Relaxed structures from a DFT study of the aqueous cleavage of the Si-O bond of Si(NHSiH3)(OSiH3)(OH)-OSiH3 (a cluster model of silicon oxynitride) by F⁻; 3 further explicit waters

They can include metastable forms and fragments. Learned potentials proposed many of the starting structures.

The reactants' complex (1 F, 17 H, 1 N, 6 O and 4 Si atoms, charge -1, singlet), relaxed in B3LYP-D4 in a continuum of water:
29
pbc="F F F"
O 1.11 0.875 1.69
Si 0.692 0.742 0.138
N -0.89 1.326 -0.172
Si -1.899 1.012 -1.557
O 0.721 -0.814 -0.404
Si 1.689 -1.693 -1.427
O 1.84 1.54 -0.712
Si 2.102 2.546 -1.989
F -0.212 -0.206 3.506
O 0.2 -2.762 2.921
O -2.412 -0.19 2.089
O -1.503 -2.387 0.613
H 0.565 0.434 2.433
H -1.119 2.187 0.332
H -3.162 0.334 -1.166
H -2.253 2.285 -2.233
H -1.156 0.138 -2.492
H 3.047 -1.827 -0.85
H 1.061 -3.025 -1.572
H 1.773 -1.018 -2.743
H 0.893 2.601 -2.847
H 2.417 3.905 -1.489
H 3.246 2.023 -2.769
H -0.36 -2.822 2.121
H 0.085 -1.818 3.197
H -1.633 -0.194 2.71
H -2.115 0.398 1.37
H -1.95 -1.677 1.131
H -0.776 -1.91 0.171

The products' complex (1 F, 17 H, 1 N, 6 O and 4 Si atoms, charge -1, singlet), relaxed in B3LYP-D4 in a continuum of water:
29
pbc="F F F"
O 1.253 0.457 -0.222
Si 0.571 -0.596 -1.189
N -0.191 -1.899 -0.381
Si -1.659 -2.728 -0.782
O -0.554 0.011 -2.213
Si -1.645 1.192 -2.551
O -0.072 0.843 1.952
Si -1.648 0.359 1.955
F 1.7 -1.198 -2.203
O 2.084 -0.251 3.413
O 1.582 3.014 -0.962
O 3.548 -0.115 1.011
H 0.46 0.703 1.091
H 0.286 -2.242 0.454
H -1.764 -3.918 0.097
H -1.66 -3.165 -2.202
H -2.864 -1.883 -0.584
H -3.016 0.653 -2.389
H -1.457 2.349 -1.642
H -1.45 1.629 -3.954
H -1.793 -1.08 2.294
H -2.355 1.156 2.988
H -2.278 0.6 0.632
H 1.256 0.12 3.039
H 2.696 -0.228 2.644
H 1.449 2.062 -0.7
H 0.685 3.369 -1.045
H 2.721 0.12 0.502
H 4.115 0.668 0.946

An intermediate (1 F, 17 H, 1 N, 6 O and 4 Si atoms, charge -1, singlet), relaxed in B3LYP-D4 in a continuum of water:
29
pbc="F F F"
O -0.653 1.059 -1.322
Si 0.505 0.501 -0.218
N 0.156 0.26 1.48
Si 0.237 -1.275 2.284
O 2.049 0.234 -0.818
Si 3.406 1.143 -0.962
O 0.059 -1.193 -0.538
Si 0.866 -2.349 -1.369
F 0.881 2.166 0.096
O -2.763 0.771 1.501
O -2.519 2.823 -0.403
O -2.738 -1.447 -0.312
H -1.144 0.339 -1.744
H 0.383 1.057 2.074
H 1.424 -2.089 1.918
H -0.97 -2.11 2.074
H 0.33 -0.985 3.741
H 3.207 2.298 -1.873
H 4.458 0.268 -1.538
H 3.879 1.642 0.354
H -0.013 -3.548 -1.412
H 1.149 -1.943 -2.771
H 2.144 -2.748 -0.728
H -2.828 1.538 0.89
H -1.792 0.62 1.565
H -1.832 2.242 -0.816
H -3.225 2.888 -1.065
H -2.894 -0.706 0.311
H -1.76 -1.456 -0.4
